Relaxed point defects in Al2WO6 (P-31m)

Each is one defect in a periodic cell, named by the atoms that it adds and removes. Nearby atoms may have rearranged, and its site needn't be the most stable one. Unless it was free, the lattice is the bulk crystal's, which may come from another functional.

Rh in place of one Al atom (Al15O48RhW8), relaxed in HSE06:
72
Lattice="9.5107 0 0 4.7553 8.2365 0 2.3777 -4.1182 8.5473" pbc="T T T"
Al 2.401 1.357 0
Al 7.109 1.358 -0.001
Rh 9.511 2.745 0
Al 4.756 2.754 0
Al 4.754 5.489 -0.001
Al 9.51 5.517 -0.001
Al 7.124 6.857 0
Al 11.898 6.858 -0.001
O 1.566 -0.003 1.028
O 6.318 -0.017 1.026
O 3.984 1.359 1.029
O 6.352 2.763 1.029
O 3.961 4.122 1.032
O 6.335 5.487 1.034
O 11.107 5.472 1.03
O 8.716 6.885 1.027
O 13.482 6.859 1.033
O 8.664 1.297 1.065
O 11.191 2.73 1.066
O 8.683 4.205 1.066
W 4.752 -0.003 2.139
W 9.518 -0.028 2.148
W 7.109 4.129 2.148
W 11.906 4.134 2.148
O 5.539 -1.364 3.243
O 3.184 -0.002 3.248
O 7.94 -0.012 3.246
O 5.54 1.361 3.235
O 10.295 1.356 3.239
O 7.918 2.758 3.228
O 10.321 4.121 3.239
O 10.298 -1.371 3.26
O 12.68 2.762 3.252
O 5.554 4.124 3.259
O 7.906 5.483 3.258
O 12.683 5.482 3.256
Al 7.134 1.371 4.247
Al 2.38 -1.373 4.293
Al 7.131 -1.375 4.273
Al 11.889 1.372 4.273
Al 4.753 2.743 4.273
Al 9.513 2.745 4.253
Al 9.507 5.488 4.273
Al 14.266 5.492 4.299
O 3.975 -1.36 5.308
O 8.716 -1.356 5.301
O 6.335 0.005 5.29
O 11.078 0 5.307
O 3.978 1.362 5.294
O 8.719 1.366 5.286
O 6.349 2.746 5.288
O 11.102 2.756 5.299
O 8.702 4.104 5.288
O 13.46 4.116 5.31
O 6.349 5.477 5.318
O 11.101 5.477 5.303
W 4.778 0.006 6.398
W 9.491 0.019 6.398
W 7.132 4.091 6.399
W 11.885 4.115 6.408
O 3.229 -2.82 7.48
O 7.9 -2.757 7.519
O 5.537 -1.356 7.516
O 10.212 -1.383 7.481
O 7.926 0.008 7.513
O 12.715 0.089 7.481
O 5.552 1.368 7.514
O 10.291 1.356 7.517
O 7.919 2.741 7.512
O 12.68 2.769 7.517
O 10.322 4.104 7.519
O 15.081 4.118 7.518

Rh in place of one Al atom (Al15O48RhW8, charge -1, atomic moments summing to 1 μB), relaxed in HSE06:
72
Lattice="9.5107 0 0 4.7553 8.2365 0 2.3777 -4.1182 8.5473" pbc="T T T"
Al 2.4 1.355 0
Al 7.109 1.357 -0.001
Rh 9.511 2.745 0
Al 4.757 2.757 -0.001
Al 4.756 5.49 -0.001
Al 9.508 5.518 -0.001
Al 7.116 6.853 0
Al 11.902 6.858 -0.001
O 1.574 -0.004 1.023
O 6.317 -0.02 1.025
O 3.983 1.359 1.028
O 6.344 2.753 1.021
O 3.961 4.123 1.031
O 6.327 5.486 1.028
O 11.104 5.476 1.026
O 8.716 6.887 1.026
O 13.482 6.852 1.033
O 8.658 1.285 1.066
O 11.201 2.731 1.07
O 8.673 4.231 1.076
W 4.753 -0.003 2.142
W 9.513 -0.019 2.144
W 7.12 4.125 2.142
W 11.905 4.128 2.146
O 5.539 -1.366 3.244
O 3.185 -0.002 3.246
O 5.541 1.357 3.229
O 10.304 1.364 3.243
O 7.92 2.748 3.227
O 10.319 4.12 3.238
O 10.3 -1.372 3.263
O 7.936 -0.009 3.254
O 12.685 2.763 3.261
O 5.543 4.128 3.261
O 7.907 5.49 3.27
O 12.681 5.486 3.258
Al 2.374 -1.377 4.292
Al 7.135 -1.371 4.274
Al 7.137 1.372 4.257
Al 11.891 1.373 4.273
Al 4.763 2.748 4.273
Al 9.507 2.744 4.252
Al 9.499 5.484 4.273
Al 14.269 5.493 4.289
O 3.971 -1.362 5.308
O 8.717 -1.361 5.297
O 6.338 0.003 5.288
O 11.087 0.003 5.305
O 3.981 1.367 5.282
O 8.722 1.368 5.285
O 6.348 2.734 5.284
O 11.103 2.757 5.3
O 8.71 4.1 5.276
O 13.457 4.119 5.314
O 6.341 5.484 5.32
O 11.099 5.479 5.302
W 4.771 0.007 6.402
W 9.495 0.011 6.401
W 7.134 4.102 6.404
W 11.885 4.116 6.404
O 3.245 -2.843 7.47
O 7.899 -2.757 7.52
O 5.539 -1.361 7.521
O 10.204 -1.382 7.483
O 7.922 0.009 7.513
O 12.723 0.103 7.475
O 5.554 1.367 7.516
O 10.294 1.362 7.522
O 7.916 2.734 7.517
O 12.68 2.768 7.518
O 10.324 4.102 7.521
O 15.069 4.115 7.525

Rh in place of one Al atom (Al15O48RhW8, charge -2, atomic moments summing to 2 μB), relaxed in HSE06:
72
Lattice="9.5107 0 0 4.7553 8.2365 0 2.3777 -4.1182 8.5473" pbc="T T T"
Al 2.403 1.354 0
Al 7.106 1.356 -0.001
Rh 9.513 2.746 0
Al 4.756 5.491 -0.001
Al 9.508 5.521 0
Al 7.116 6.853 0
Al 11.904 6.853 0
O 1.581 -0.003 1.019
O 6.318 -0.021 1.023
O 3.986 1.358 1.028
O 6.34 2.749 1.016
O 3.967 4.128 1.027
O 6.327 5.488 1.026
O 11.099 5.485 1.018
O 8.716 6.888 1.025
O 13.484 6.851 1.03
O 8.644 1.27 1.078
O 11.225 2.724 1.082
O 8.668 4.239 1.081
W 4.756 -0.002 2.145
W 9.509 -0.012 2.14
W 7.124 4.122 2.14
W 11.898 4.119 2.139
O 5.537 -1.367 3.24
O 3.186 -0.004 3.243
O 5.545 1.356 3.224
O 10.308 1.368 3.244
O 7.916 2.744 3.227
O 10.311 4.119 3.247
O 10.306 -1.375 3.264
O 7.933 -0.008 3.255
O 12.69 2.759 3.274
O 5.539 4.128 3.265
O 7.906 5.492 3.275
O 12.68 5.495 3.268
Al 2.371 -1.379 4.289
Al 7.14 -1.37 4.273
Al 7.139 1.366 4.273
Al 11.895 1.375 4.273
Al 4.764 2.749 4.274
Al 9.503 2.741 4.257
Al 9.497 5.482 4.273
Al 14.263 5.497 4.274
O 3.968 -1.368 5.3
O 8.716 -1.364 5.292
O 6.344 -0.003 5.279
O 11.094 0.005 5.301
O 3.98 1.372 5.272
O 8.719 1.376 5.282
O 6.346 2.731 5.282
O 11.102 2.759 5.304
O 8.71 4.1 5.271
O 13.458 4.122 5.322
O 6.336 5.482 5.32
O 11.097 5.478 5.306
W 4.762 0.005 6.407
W 9.5 0.003 6.406
W 7.133 4.107 6.406
W 11.887 4.118 6.402
O 3.251 -2.85 7.465
O 7.897 -2.756 7.523
O 5.545 -1.369 7.528
O 10.178 -1.387 7.468
O 7.921 0.014 7.516
O 12.729 0.12 7.465
O 5.559 1.37 7.519
O 10.299 1.369 7.527
O 7.917 2.733 7.519
O 12.68 2.771 7.518
O 10.325 4.102 7.522
O 15.062 4.115 7.53
Al 7.132 -1.355 8.546

Rh in place of one Al atom (Al15O48RhW8, charge -3, atomic moments summing to 1 μB), loosely relaxed in HSE06:
72
Lattice="9.5107 0 0 4.7553 8.2365 0 2.3777 -4.1182 8.5473" pbc="T T T"
Al 7.11 1.354 -0.001
Rh 9.52 2.757 0.007
Al 4.745 5.496 0
Al 9.522 5.523 0.004
Al 7.11 6.865 0.001
Al 11.894 6.856 0.004
O 1.572 0.005 1.041
O 6.313 -0.007 1.034
O 3.985 1.358 1.035
O 6.345 2.756 1.016
O 3.98 4.137 1.018
O 6.326 5.493 1.036
O 11.089 5.527 1.009
O 8.704 6.888 1.022
O 8.659 1.29 1.086
O 11.186 2.704 1.066
O 8.661 4.233 1.083
O 13.488 6.868 1.058
W 9.512 -0.007 2.149
W 7.114 4.126 2.148
W 11.901 4.133 2.142
W 4.748 -0.001 2.15
O 5.528 -1.366 3.235
O 3.173 -0.01 3.238
O 5.537 1.352 3.218
O 7.902 2.749 3.223
O 10.308 -1.358 3.268
O 7.947 0.011 3.254
O 10.297 1.373 3.256
O 12.687 2.743 3.292
O 5.536 4.123 3.253
O 10.302 4.13 3.27
O 7.891 5.489 3.257
O 12.692 5.541 3.299
Al 2.374 -1.374 4.309
Al 7.136 -1.363 4.275
Al 7.118 1.371 4.299
Al 11.898 1.389 4.275
Al 4.741 2.737 4.291
Al 9.502 2.768 4.26
Al 9.496 5.486 4.286
Al 14.258 5.499 4.274
O 3.959 -1.371 5.275
O 8.727 -1.341 5.308
O 6.377 -0.015 5.258
O 11.078 0.02 5.306
O 3.944 1.379 5.267
O 8.725 1.387 5.291
O 6.315 2.719 5.266
O 11.091 2.769 5.319
O 8.714 4.113 5.262
O 13.452 4.135 5.334
O 6.324 5.496 5.295
O 11.099 5.485 5.32
W 4.765 0.012 6.412
W 9.496 0.018 6.408
W 7.125 4.112 6.412
W 11.881 4.127 6.406
O 3.25 -2.805 7.498
O 7.903 -2.748 7.531
O 5.573 -1.379 7.543
O 10.194 -1.371 7.477
O 7.932 0.02 7.511
O 12.679 0.104 7.492
O 5.561 1.383 7.538
O 10.292 1.37 7.529
O 12.667 2.782 7.518
O 10.315 4.109 7.531
O 7.916 2.734 7.55
O 15.042 4.115 7.565
Al 4.782 -2.737 8.543
Al 7.121 -1.351 8.546

Rh in place of one Al atom (Al15O48RhW8, charge -4), loosely relaxed in HSE06:
72
Lattice="9.5107 0 0 4.7553 8.2365 0 2.3777 -4.1182 8.5473" pbc="T T T"
Al 2.402 1.352 -0.001
Al 7.105 1.355 -0.001
Rh 9.511 2.744 0
Al 4.757 5.491 0
Al 9.507 5.521 0.001
Al 7.115 6.852 0
Al 11.905 6.852 0.002
O 1.596 -0.005 1.012
O 6.325 -0.021 1.018
O 3.983 1.359 1.024
O 6.331 2.739 1.011
O 3.971 4.129 1.02
O 6.322 5.491 1.019
O 11.095 5.493 1.013
O 13.482 6.845 1.025
O 8.715 6.889 1.021
O 8.638 1.265 1.078
O 11.23 2.719 1.079
O 8.663 4.255 1.085
W 4.758 -0.001 2.147
W 9.506 -0.006 2.135
W 7.13 4.119 2.136
W 11.894 4.112 2.135
O 5.539 -1.368 3.244
O 3.182 -0.004 3.246
O 5.548 1.354 3.225
O 7.919 2.74 3.233
O 10.315 -1.382 3.267
O 7.924 0 3.26
O 10.313 1.377 3.251
O 12.692 2.754 3.282
O 5.524 4.127 3.269
O 10.306 4.119 3.251
O 7.915 5.499 3.284
O 12.678 5.505 3.273
Al 2.369 -1.381 4.283
Al 7.147 -1.365 4.273
Al 7.141 1.366 4.285
Al 11.893 1.375 4.273
Al 9.5 2.741 4.262
Al 4.768 2.751 4.274
Al 9.496 5.481 4.273
Al 14.264 5.499 4.261
O 3.965 -1.373 5.295
O 8.718 -1.375 5.287
O 6.352 -0.009 5.274
O 11.106 0.005 5.295
O 3.977 1.376 5.265
O 8.718 1.387 5.279
O 6.337 2.718 5.278
O 11.1 2.756 5.3
O 8.722 4.104 5.263
O 13.458 4.126 5.322
O 6.334 5.486 5.313
O 11.097 5.48 5.303
W 4.754 0.006 6.411
W 9.505 -0.003 6.411
W 7.133 4.114 6.411
W 11.889 4.119 6.399
O 3.263 -2.86 7.459
O 7.9 -2.75 7.529
O 5.549 -1.377 7.533
O 10.171 -1.389 7.468
O 7.914 0.016 7.521
O 12.727 0.127 7.468
O 5.562 1.373 7.526
O 10.305 1.383 7.533
O 7.916 2.728 7.527
O 12.679 2.768 7.522
O 10.324 4.101 7.525
O 15.049 4.111 7.535
Al 7.132 -1.355 8.544
